Relaxed structures from a DFT study of interstitial Fe in SiC (P63mc)

They can include metastable forms and reference structures, such as a clean host or a free molecule. Learned potentials proposed many of the starting structures, and made any amorphous part.

A periodic cell (C200FeSi200, charge +2), relaxed in HSE06:
401
Lattice="15.3638 0 0 -7.6819 13.3055 0 0 0 20.1123" pbc="T T T"
C 9.218 5.227 1.843
C -2.99 10.693 1.843
C 6.062 10.693 1.843
C 6.155 0.01 1.878
C 9.218 0 1.879
C 12.281 0.01 1.878
C 7.679 2.648 1.878
C 10.757 2.648 1.878
C -1.537 2.661 1.883
C 1.536 2.662 1.884
C 4.609 2.661 1.883
C -3.076 5.326 1.887
C 0 5.323 1.884
C 3.073 5.323 1.884
C 6.149 5.326 1.887
C -1.541 7.985 1.887
C 1.536 7.984 1.883
C 4.614 7.985 1.887
C 7.707 7.998 1.922
C 10.729 7.998 1.922
C 0.013 10.649 1.878
C 3.06 10.649 1.878
C 9.218 10.616 1.922
C -7.681 13.301 1.887
C -4.611 13.301 1.887
Si 0.002 1.78 2.515
Si 3.071 1.78 2.515
Si 6.145 1.775 2.512
Si 9.218 1.768 2.512
Si 12.291 1.775 2.512
Si -1.531 4.434 2.515
Si 1.536 4.436 2.515
Si 4.603 4.434 2.515
Si 7.659 4.4 2.511
Si 10.778 4.4 2.511
Si 9.218 6.902 2.451
Si -3.061 7.09 2.537
Si 0.004 7.092 2.515
Si 3.069 7.092 2.515
Si 6.134 7.09 2.537
Si -1.494 9.756 2.511
Si 1.536 9.757 2.512
Si 4.566 9.756 2.511
Si -4.441 9.855 2.451
Si 7.514 9.855 2.451
Si -6.146 12.433 2.537
Si 0.005 12.422 2.512
Si 3.067 12.422 2.512
Si -3.053 12.457 2.511
Si 6.126 12.457 2.511
Fe 9.218 8.871 3.209
C 0 1.777 4.406
C 3.073 1.777 4.406
C 6.145 1.775 4.403
C 9.218 1.774 4.403
C 12.292 1.775 4.403
C -1.535 4.434 4.406
C 1.536 4.436 4.406
C 4.607 4.434 4.406
C 7.682 4.438 4.4
C 10.754 4.438 4.4
C -3.061 7.09 4.417
C 0.002 7.096 4.406
C 3.071 7.096 4.406
C 6.134 7.09 4.417
C 9.218 7.114 4.392
C -4.625 9.749 4.392
C 7.697 9.749 4.392
C -1.539 9.757 4.4
C 1.536 9.757 4.403
C 4.612 9.757 4.4
C -6.146 12.432 4.417
C -3.075 12.417 4.4
C 0 12.419 4.403
C 3.073 12.419 4.403
C 6.148 12.417 4.4
Si -0.007 0.013 5.037
Si 3.079 0.013 5.037
Si 6.151 0.002 5.031
Si 9.218 0 5.029
Si 12.285 0.002 5.031
Si -1.537 2.662 5.031
Si 1.536 2.664 5.032
Si 4.609 2.662 5.031
Si 7.683 2.656 5.031
Si 10.754 2.656 5.031
Si -3.065 5.31 5.037
Si 0.002 5.321 5.032
Si 3.07 5.321 5.032
Si 6.138 5.31 5.037
Si 9.218 5.306 5.028
Si -1.522 7.983 5.037
Si 1.536 7.984 5.031
Si 4.594 7.983 5.037
Si 0.004 10.649 5.031
Si 3.068 10.649 5.031
Si -3.059 10.653 5.028
Si 6.131 10.653 5.028
Si -4.564 7.958 5.074
Si 7.636 7.958 5.074
Si -6.146 10.697 5.074
C -0.001 0.002 6.916
C 3.074 0.002 6.916
C 6.145 0 6.912
C 9.218 0 6.912
C 12.292 0 6.912
C -1.536 2.662 6.913
C 1.536 2.662 6.914
C 4.609 2.662 6.913
C 7.681 2.662 6.912
C 10.755 2.662 6.912
C -3.073 5.321 6.916
C 0 5.322 6.914
C 3.072 5.322 6.914
C 6.145 5.321 6.916
C 9.218 5.33 6.904
C -4.608 7.983 6.929
C -1.535 7.984 6.916
C 1.536 7.984 6.913
C 4.607 7.984 6.916
C 7.681 7.983 6.929
C -6.146 10.646 6.929
C -3.079 10.641 6.904
C -0.001 10.644 6.912
C 3.073 10.644 6.912
C 6.152 10.641 6.904
Si 1.536 0.891 7.548
Si 4.611 0.89 7.548
Si 7.683 0.887 7.545
Si 10.754 0.887 7.545
Si 13.825 0.89 7.548
Si 0 3.549 7.547
Si 3.072 3.549 7.547
Si 6.144 3.546 7.548
Si 9.218 3.546 7.543
Si 12.292 3.546 7.548
Si -1.533 6.208 7.548
Si 1.536 6.209 7.547
Si 4.606 6.208 7.548
Si 0.003 8.871 7.548
Si 3.069 8.871 7.548
Si -1.534 11.533 7.543
Si 1.536 11.533 7.545
Si 4.606 11.533 7.543
Si 7.678 6.202 7.554
Si 10.758 6.202 7.554
Si -3.064 8.872 7.554
Si 6.137 8.872 7.554
Si 9.218 8.871 7.559
Si -4.604 11.539 7.554
Si 7.676 11.539 7.554
C 1.536 0.887 9.436
C 4.609 0.888 9.435
C 7.682 0.887 9.433
C 10.755 0.887 9.433
C 13.827 0.888 9.435
C 0 3.549 9.435
C 3.073 3.549 9.435
C 6.145 3.548 9.435
C 12.291 3.548 9.435
C 9.218 3.551 9.431
C -1.537 6.21 9.436
C 1.536 6.209 9.435
C 4.609 6.21 9.436
C 7.682 6.209 9.437
C 10.754 6.209 9.437
C -3.072 8.872 9.437
C 0 8.871 9.435
C 3.072 8.871 9.435
C 6.145 8.872 9.437
C 9.218 8.871 9.439
C -4.608 11.532 9.437
C -1.538 11.531 9.431
C 1.536 11.532 9.433
C 4.611 11.531 9.431
C 7.681 11.532 9.437
Si -0.001 0.003 10.06
Si 3.073 0.003 10.06
Si 6.145 0.001 10.056
Si 9.218 0 10.056
Si 12.291 0.001 10.056
Si -1.536 2.662 10.059
Si 1.536 2.663 10.059
Si 4.608 2.662 10.059
Si 7.681 2.661 10.056
Si 10.755 2.661 10.056
Si -3.071 5.321 10.06
Si 0.001 5.322 10.059
Si 3.072 5.322 10.059
Si 6.143 5.321 10.06
Si 9.218 5.321 10.061
Si -4.608 7.983 10.062
Si -1.534 7.983 10.06
Si 1.536 7.983 10.059
Si 4.607 7.983 10.06
Si 7.68 7.983 10.062
Si -6.146 10.646 10.062
Si -3.072 10.646 10.061
Si 0 10.644 10.056
Si 3.072 10.644 10.056
Si 6.144 10.646 10.061
C 0 0.001 11.943
C 3.073 0.001 11.943
C 6.145 0 11.94
C 9.218 0 11.94
C 12.291 0 11.94
C -1.536 2.662 11.942
C 1.536 2.662 11.943
C 4.609 2.662 11.942
C 7.682 2.662 11.94
C 10.754 2.662 11.94
C -3.073 5.323 11.943
C 0 5.323 11.943
C 3.073 5.323 11.943
C 6.145 5.323 11.943
C 9.218 5.323 11.943
C -4.609 7.984 11.944
C -1.536 7.984 11.943
C 1.536 7.983 11.942
C 4.609 7.984 11.943
C 7.682 7.984 11.944
C -6.146 10.645 11.944
C -3.073 10.645 11.943
C -0.001 10.645 11.94
C 3.073 10.645 11.94
C 6.145 10.645 11.943
Si 0 1.775 12.571
Si 3.073 1.775 12.571
Si 6.145 1.775 12.568
Si 9.218 1.774 12.568
Si 12.291 1.775 12.568
Si -1.536 4.435 12.571
Si 1.536 4.436 12.571
Si 4.608 4.435 12.571
Si 7.681 4.435 12.571
Si 10.755 4.435 12.571
Si -3.072 7.096 12.571
Si 0 7.096 12.571
Si 3.072 7.096 12.571
Si 6.144 7.096 12.571
Si 9.218 7.096 12.571
Si -4.609 9.758 12.571
Si -1.536 9.758 12.571
Si 1.536 9.757 12.568
Si 4.608 9.758 12.571
Si 7.681 9.758 12.571
Si -6.146 12.42 12.571
Si -3.073 12.419 12.571
Si 0 12.419 12.568
Si 3.072 12.419 12.568
Si 6.145 12.419 12.571
C 0 1.774 14.463
C 3.073 1.774 14.463
C 6.145 1.775 14.459
C 9.218 1.775 14.459
C 12.292 1.775 14.459
C -1.537 4.436 14.463
C 1.536 4.436 14.463
C 4.609 4.436 14.463
C 7.682 4.436 14.463
C 10.754 4.436 14.463
C -3.073 7.097 14.464
C 0 7.097 14.463
C 3.073 7.097 14.463
C 6.145 7.097 14.464
C 9.218 7.097 14.464
C -4.609 9.758 14.464
C -1.537 9.758 14.463
C 1.536 9.757 14.459
C 4.609 9.758 14.463
C 7.682 9.758 14.464
C -6.146 12.419 14.464
C -3.073 12.419 14.463
C 0 12.419 14.459
C 3.073 12.419 14.459
C 6.146 12.419 14.463
Si 0 0.001 15.081
Si 3.073 0.001 15.081
Si 6.146 0.002 15.077
Si 9.218 0 15.077
Si 12.291 0.002 15.077
Si -1.537 2.661 15.081
Si 1.536 2.662 15.082
Si 4.609 2.661 15.081
Si 7.681 2.661 15.077
Si 10.755 2.661 15.077
Si -3.073 5.322 15.081
Si 0 5.322 15.082
Si 3.072 5.322 15.082
Si 6.145 5.322 15.081
Si 9.218 5.322 15.081
Si -4.609 7.983 15.079
Si -1.536 7.984 15.081
Si 1.536 7.984 15.081
Si 4.609 7.984 15.081
Si 7.681 7.983 15.079
Si -6.146 10.645 15.079
Si -3.072 10.645 15.081
Si 0.001 10.644 15.077
Si 3.071 10.644 15.077
Si 6.145 10.645 15.081
C 0 0 16.971
C 3.072 0 16.971
C 6.145 0.003 16.964
C 9.218 0 16.964
C 12.291 0.003 16.964
C -1.536 2.662 16.969
C 1.536 2.661 16.97
C 4.609 2.662 16.969
C 7.68 2.661 16.964
C 10.756 2.661 16.964
C -3.073 5.323 16.971
C 0 5.323 16.97
C 3.073 5.323 16.97
C 6.146 5.323 16.971
C 9.218 5.322 16.973
C -4.609 7.984 16.971
C -1.537 7.984 16.971
C 1.536 7.984 16.969
C 4.61 7.984 16.971
C 7.682 7.984 16.971
C -6.146 10.645 16.971
C -3.073 10.645 16.973
C 0.002 10.644 16.964
C 3.071 10.644 16.964
C 6.145 10.645 16.973
Si 1.536 0.889 17.595
Si 4.61 0.888 17.593
Si 7.682 0.887 17.588
Si 10.754 0.887 17.588
Si 13.827 0.888 17.593
Si 0 3.549 17.595
Si 3.072 3.549 17.595
Si 6.145 3.548 17.593
Si 9.218 3.541 17.582
Si 12.291 3.548 17.593
Si -1.535 6.209 17.595
Si 1.536 6.209 17.595
Si 4.608 6.209 17.595
Si 7.68 6.21 17.592
Si 10.757 6.21 17.592
Si -3.072 8.869 17.592
Si 0.001 8.871 17.593
Si 3.072 8.871 17.593
Si 6.145 8.869 17.592
Si 9.218 8.871 17.585
Si -4.61 11.533 17.592
Si -1.53 11.536 17.582
Si 1.536 11.533 17.588
Si 4.602 11.536 17.582
Si 7.683 11.533 17.592
C 1.536 0.887 19.491
C 4.609 0.886 19.489
C 7.683 0.887 19.483
C 10.753 0.887 19.483
C 13.828 0.886 19.489
C 0 3.549 19.49
C 3.073 3.549 19.49
C 6.146 3.549 19.489
C 9.218 3.534 19.473
C 12.29 3.549 19.489
C -1.537 6.21 19.491
C 1.536 6.21 19.49
C 4.609 6.21 19.491
C 7.683 6.213 19.498
C 10.754 6.212 19.498
C -3.076 8.87 19.498
C -0.001 8.871 19.489
C 3.074 8.871 19.489
C 6.148 8.87 19.498
C 9.218 8.871 19.489
C -4.611 11.53 19.498
C -1.524 11.539 19.473
C 1.536 11.533 19.483
C 4.597 11.539 19.473
C 7.684 11.53 19.498
Si 0.001 0.005 20.107
Si 3.072 0.005 20.107
Si 6.149 0.005 20.1
Si 9.218 0 20.103
Si 12.287 0.005 20.1
Si -1.535 2.662 20.107
Si 1.536 2.664 20.108
Si 4.608 2.662 20.107
Si 7.68 2.656 20.1
Si 10.757 2.656 20.1
Si -3.068 5.321 20.107
Si 0.002 5.322 20.108
Si 3.071 5.322 20.108
Si 6.141 5.321 20.107
Si 9.218 5.298 20.067
Si -1.533 7.98 20.107
Si 1.536 7.982 20.107
Si 4.605 7.98 20.107
Si 7.69 7.989 20.099
Si 10.746 7.989 20.099
Si 0.006 10.646 20.1
Si 3.067 10.646 20.1
Si 9.218 10.635 20.099
Si -3.051 10.657 20.067
Si 6.124 10.657 20.067

A periodic cell (C200FeSi200, charge +1, net moment 3 μB), relaxed in HSE06:
401
Lattice="15.3638 0 0 -7.6819 13.3055 0 0 0 20.1123" pbc="T T T"
C 9.218 5.245 1.85
C -3.006 10.683 1.85
C 6.078 10.683 1.85
C 3.076 0.004 1.885
C 6.154 0.008 1.88
C 9.218 0 1.881
C 12.282 0.008 1.88
C 15.36 0.004 1.885
C -1.537 2.661 1.884
C 1.536 2.662 1.885
C 4.61 2.661 1.884
C 7.68 2.65 1.88
C 10.757 2.65 1.88
C 0 5.322 1.885
C 3.072 5.322 1.885
C 6.144 5.318 1.885
C 12.292 5.318 1.885
C -4.595 7.975 1.879
C -1.532 7.985 1.885
C 1.536 7.984 1.884
C 4.604 7.985 1.885
C 7.667 7.975 1.879
C 0.01 10.649 1.88
C 3.062 10.649 1.88
C -6.146 10.661 1.879
Si 9.218 6.954 2.436
Si -4.485 9.829 2.435
Si 7.558 9.829 2.436
Si -0.001 1.78 2.514
Si 3.073 1.78 2.514
Si 6.146 1.774 2.513
Si 9.218 1.769 2.513
Si 12.291 1.774 2.513
Si -1.532 4.433 2.514
Si 1.536 4.436 2.514
Si 4.605 4.433 2.514
Si 7.666 4.408 2.514
Si 10.771 4.408 2.514
Si -3.059 7.089 2.515
Si 0.005 7.094 2.514
Si 3.068 7.094 2.514
Si 6.132 7.089 2.515
Si -1.505 9.757 2.514
Si 1.536 9.758 2.513
Si 4.577 9.757 2.514
Si -6.146 12.435 2.515
Si -3.057 12.447 2.514
Si 0.004 12.421 2.513
Si 3.068 12.421 2.513
Si 6.13 12.447 2.514
Fe 9.218 8.871 3.418
C -0.001 1.778 4.406
C 3.074 1.778 4.406
C 6.145 1.774 4.405
C 9.218 1.773 4.405
C 12.291 1.774 4.405
C -1.534 4.433 4.406
C 1.536 4.436 4.406
C 4.606 4.433 4.406
C 7.68 4.428 4.405
C 10.756 4.428 4.405
C -3.056 7.087 4.407
C 0.003 7.096 4.406
C 3.069 7.096 4.406
C 6.129 7.087 4.407
C 9.218 7.054 4.44
C -4.573 9.779 4.44
C -1.53 9.76 4.405
C 1.536 9.758 4.405
C 4.602 9.76 4.405
C 7.645 9.779 4.44
C -6.146 12.438 4.407
C -3.067 12.424 4.405
C 0.001 12.42 4.405
C 3.071 12.42 4.405
C 6.14 12.424 4.405
Si 3.08 0.011 5.031
Si 6.151 0.004 5.031
Si 9.218 0 5.029
Si 12.285 0.004 5.031
Si 15.356 0.011 5.031
Si -1.537 2.661 5.03
Si 1.536 2.663 5.03
Si 4.609 2.661 5.03
Si 7.681 2.655 5.031
Si 10.755 2.655 5.031
Si 0.002 5.322 5.03
Si 3.071 5.322 5.03
Si 6.14 5.311 5.031
Si 9.218 5.295 5.042
Si 12.296 5.311 5.031
Si -1.524 7.985 5.031
Si 1.536 7.984 5.03
Si 4.596 7.985 5.031
Si 0.006 10.648 5.031
Si 3.067 10.648 5.031
Si -3.049 10.658 5.042
Si 6.122 10.658 5.042
Si -4.555 7.952 5.078
Si 7.627 7.952 5.078
Si -6.146 10.708 5.078
C -0.002 0.001 6.915
C 3.074 0.001 6.915
C 6.147 0.001 6.915
C 9.218 0 6.914
C 12.29 0.001 6.915
C -1.537 2.661 6.914
C 1.536 2.662 6.914
C 4.609 2.661 6.914
C 7.682 2.66 6.915
C 10.755 2.66 6.915
C -3.073 5.321 6.915
C 0 5.323 6.914
C 3.073 5.323 6.914
C 6.145 5.321 6.915
C 9.218 5.316 6.922
C -4.604 7.981 6.937
C -1.535 7.985 6.915
C 1.536 7.984 6.914
C 4.607 7.985 6.915
C 7.676 7.981 6.937
C -3.068 10.648 6.922
C 0.001 10.645 6.915
C 3.071 10.645 6.915
C 6.14 10.648 6.922
C -6.146 10.651 6.937
Si 1.536 0.889 7.546
Si 4.611 0.889 7.546
Si 7.683 0.887 7.546
Si 10.754 0.887 7.546
Si 13.825 0.889 7.546
Si 0 3.549 7.544
Si 3.073 3.549 7.544
Si 6.145 3.546 7.546
Si 12.291 3.546 7.546
Si -1.535 6.209 7.546
Si 1.536 6.209 7.544
Si 4.607 6.209 7.546
Si 0.002 8.872 7.546
Si 3.07 8.872 7.546
Si 1.536 11.533 7.546
Si 9.218 3.542 7.55
Si 7.68 6.199 7.556
Si 10.756 6.199 7.556
Si -3.063 8.874 7.556
Si 6.135 8.874 7.556
Si 9.218 8.871 7.555
Si -4.601 11.539 7.556
Si -1.531 11.535 7.55
Si 4.603 11.535 7.55
Si 7.674 11.539 7.556
C 1.536 0.887 9.435
C 4.609 0.888 9.436
C 7.682 0.887 9.436
C 10.754 0.887 9.436
C 13.827 0.888 9.436
C 0 3.549 9.435
C 3.073 3.549 9.435
C 6.145 3.548 9.436
C 9.218 3.547 9.438
C 12.291 3.548 9.436
C -1.537 6.21 9.435
C 1.536 6.21 9.435
C 4.609 6.21 9.435
C 7.682 6.207 9.441
C 10.755 6.207 9.441
C -3.071 8.872 9.441
C 0 8.871 9.436
C 3.072 8.871 9.436
C 6.143 8.872 9.441
C 9.218 8.871 9.44
C -4.607 11.533 9.441
C -1.535 11.533 9.438
C 1.536 11.532 9.436
C 4.607 11.533 9.438
C 7.68 11.533 9.441
Si -0.001 0.003 10.06
Si 3.073 0.003 10.06
Si 6.146 0.001 10.059
Si 9.218 0 10.057
Si 12.29 0.001 10.059
Si -1.536 2.662 10.057
Si 1.536 2.662 10.057
Si 4.608 2.662 10.057
Si 7.681 2.66 10.058
Si 10.755 2.66 10.059
Si -3.071 5.321 10.06
Si 0 5.322 10.057
Si 3.072 5.322 10.057
Si 6.144 5.321 10.06
Si 9.218 5.319 10.062
Si -4.608 7.983 10.061
Si -1.534 7.983 10.06
Si 1.536 7.983 10.057
Si 4.607 7.983 10.06
Si 7.68 7.983 10.061
Si -6.146 10.646 10.061
Si -3.07 10.646 10.062
Si 0.001 10.645 10.059
Si 3.071 10.645 10.059
Si 6.143 10.646 10.062
C 0 0.001 11.944
C 3.073 0.001 11.944
C 6.145 0.001 11.942
C 9.218 0 11.942
C 12.291 0.001 11.942
C -1.536 2.662 11.942
C 1.536 2.662 11.942
C 4.609 2.662 11.942
C 7.681 2.661 11.942
C 10.755 2.661 11.942
C -3.072 5.322 11.944
C 0 5.322 11.942
C 3.072 5.322 11.942
C 6.145 5.322 11.944
C 9.218 5.322 11.945
C -4.609 7.984 11.944
C -1.536 7.983 11.944
C 1.536 7.983 11.942
C 4.608 7.983 11.944
C 7.682 7.984 11.944
C -6.146 10.645 11.944
C -3.072 10.645 11.945
C 0 10.644 11.942
C 3.072 10.644 11.942
C 6.145 10.645 11.945
Si 0 1.775 12.571
Si 3.072 1.775 12.571
Si 6.145 1.775 12.57
Si 9.218 1.774 12.57
Si 12.292 1.775 12.57
Si -1.536 4.435 12.571
Si 1.536 4.436 12.571
Si 4.608 4.435 12.571
Si 7.681 4.435 12.571
Si 10.755 4.435 12.571
Si -3.072 7.096 12.571
Si 0.001 7.096 12.571
Si 3.072 7.096 12.571
Si 6.145 7.096 12.571
Si 9.218 7.096 12.572
Si -4.609 9.758 12.572
Si -1.536 9.757 12.571
Si 1.536 9.757 12.57
Si 4.608 9.757 12.571
Si 7.681 9.758 12.572
Si -6.146 12.42 12.571
Si -3.073 12.42 12.571
Si 0 12.419 12.57
Si 3.072 12.419 12.57
Si 6.145 12.42 12.571
C 0 1.775 14.462
C 3.072 1.775 14.462
C 6.144 1.775 14.46
C 9.218 1.775 14.46
C 12.292 1.775 14.46
C -1.536 4.436 14.462
C 1.536 4.436 14.462
C 4.608 4.436 14.462
C 7.681 4.436 14.462
C 10.755 4.436 14.462
C -3.073 7.096 14.463
C 0 7.096 14.462
C 3.072 7.096 14.462
C 6.145 7.096 14.463
C 9.218 7.097 14.463
C -4.609 9.758 14.463
C -1.536 9.757 14.462
C 1.536 9.757 14.46
C 4.609 9.757 14.462
C 7.682 9.758 14.463
C -6.146 12.419 14.463
C -3.073 12.419 14.462
C 0 12.419 14.46
C 3.073 12.419 14.46
C 6.146 12.419 14.462
Si 0 0.001 15.081
Si 3.073 0.001 15.081
Si 6.146 0.002 15.079
Si 9.218 0 15.079
Si 12.291 0.002 15.079
Si -1.536 2.662 15.082
Si 1.536 2.662 15.083
Si 4.609 2.662 15.082
Si 7.681 2.661 15.079
Si 10.756 2.661 15.079
Si -3.072 5.322 15.081
Si 0 5.322 15.083
Si 3.072 5.322 15.083
Si 6.145 5.322 15.081
Si 9.218 5.322 15.08
Si -4.609 7.983 15.081
Si -1.536 7.983 15.081
Si 1.536 7.983 15.082
Si 4.608 7.983 15.081
Si 7.681 7.983 15.081
Si -6.146 10.645 15.081
Si -3.072 10.645 15.08
Si 0.001 10.644 15.079
Si 3.072 10.644 15.079
Si 6.145 10.645 15.08
C 0 0.002 16.968
C 3.073 0.002 16.968
C 6.146 0.002 16.964
C 9.218 0 16.965
C 12.291 0.002 16.964
C -1.536 2.662 16.969
C 1.536 2.662 16.97
C 4.609 2.662 16.969
C 7.68 2.66 16.964
C 10.756 2.66 16.964
C -3.072 5.322 16.968
C 0 5.322 16.97
C 3.072 5.322 16.97
C 6.144 5.322 16.968
C 9.218 5.321 16.968
C -4.609 7.983 16.969
C -1.536 7.983 16.968
C 1.536 7.983 16.969
C 4.608 7.983 16.968
C 7.681 7.983 16.969
C -6.146 10.645 16.969
C -3.071 10.646 16.968
C 0.002 10.644 16.964
C 3.071 10.644 16.964
C 6.144 10.646 16.968
Si 1.536 0.888 17.596
Si 4.61 0.888 17.594
Si 7.682 0.887 17.591
Si 10.754 0.887 17.591
Si 13.827 0.888 17.594
Si 0 3.549 17.596
Si 3.072 3.549 17.596
Si 6.145 3.548 17.594
Si 9.218 3.542 17.585
Si 12.291 3.548 17.594
Si -1.536 6.209 17.596
Si 1.536 6.209 17.596
Si 4.608 6.209 17.596
Si 7.68 6.208 17.59
Si 10.756 6.208 17.59
Si -3.07 8.87 17.59
Si 0.001 8.871 17.594
Si 3.072 8.871 17.594
Si 6.143 8.87 17.59
Si 9.218 8.871 17.591
Si -4.608 11.534 17.59
Si -1.531 11.535 17.585
Si 1.536 11.532 17.591
Si 4.604 11.535 17.585
Si 7.681 11.534 17.59
C 1.536 0.887 19.49
C 4.61 0.888 19.488
C 7.683 0.887 19.484
C 10.753 0.887 19.484
C 13.826 0.888 19.488
C 0 3.548 19.49
C 3.073 3.548 19.49
C 6.146 3.547 19.488
C 9.218 3.535 19.475
C 12.291 3.547 19.488
C -1.537 6.21 19.49
C 1.536 6.21 19.49
C 4.609 6.21 19.49
C 7.682 6.206 19.486
C 10.754 6.206 19.486
C -3.07 8.873 19.486
C 0.001 8.871 19.488
C 3.072 8.871 19.488
C 6.142 8.873 19.486
C 9.218 8.871 19.488
C -4.606 11.533 19.486
C -1.525 11.538 19.475
C 1.536 11.533 19.484
C 4.598 11.538 19.475
C 7.679 11.533 19.486
Si -0.002 0.004 20.107
Si 3.074 0.004 20.107
Si 6.149 0.004 20.104
Si 9.218 0 20.105
Si 12.288 0.004 20.104
Si -1.536 2.662 20.108
Si 1.536 2.663 20.11
Si 4.609 2.662 20.108
Si 7.68 2.657 20.104
Si 10.756 2.657 20.104
Si -3.07 5.32 20.107
Si 0.001 5.322 20.11
Si 3.072 5.322 20.11
Si 6.143 5.32 20.107
Si 9.218 5.302 20.074
Si -4.607 7.982 20.094
Si -1.533 7.983 20.107
Si 1.536 7.983 20.108
Si 4.605 7.983 20.107
Si 7.679 7.982 20.094
Si -6.146 10.648 20.094
Si 0.005 10.646 20.104
Si 3.068 10.646 20.104
Si -3.055 10.655 20.074
Si 6.127 10.655 20.074
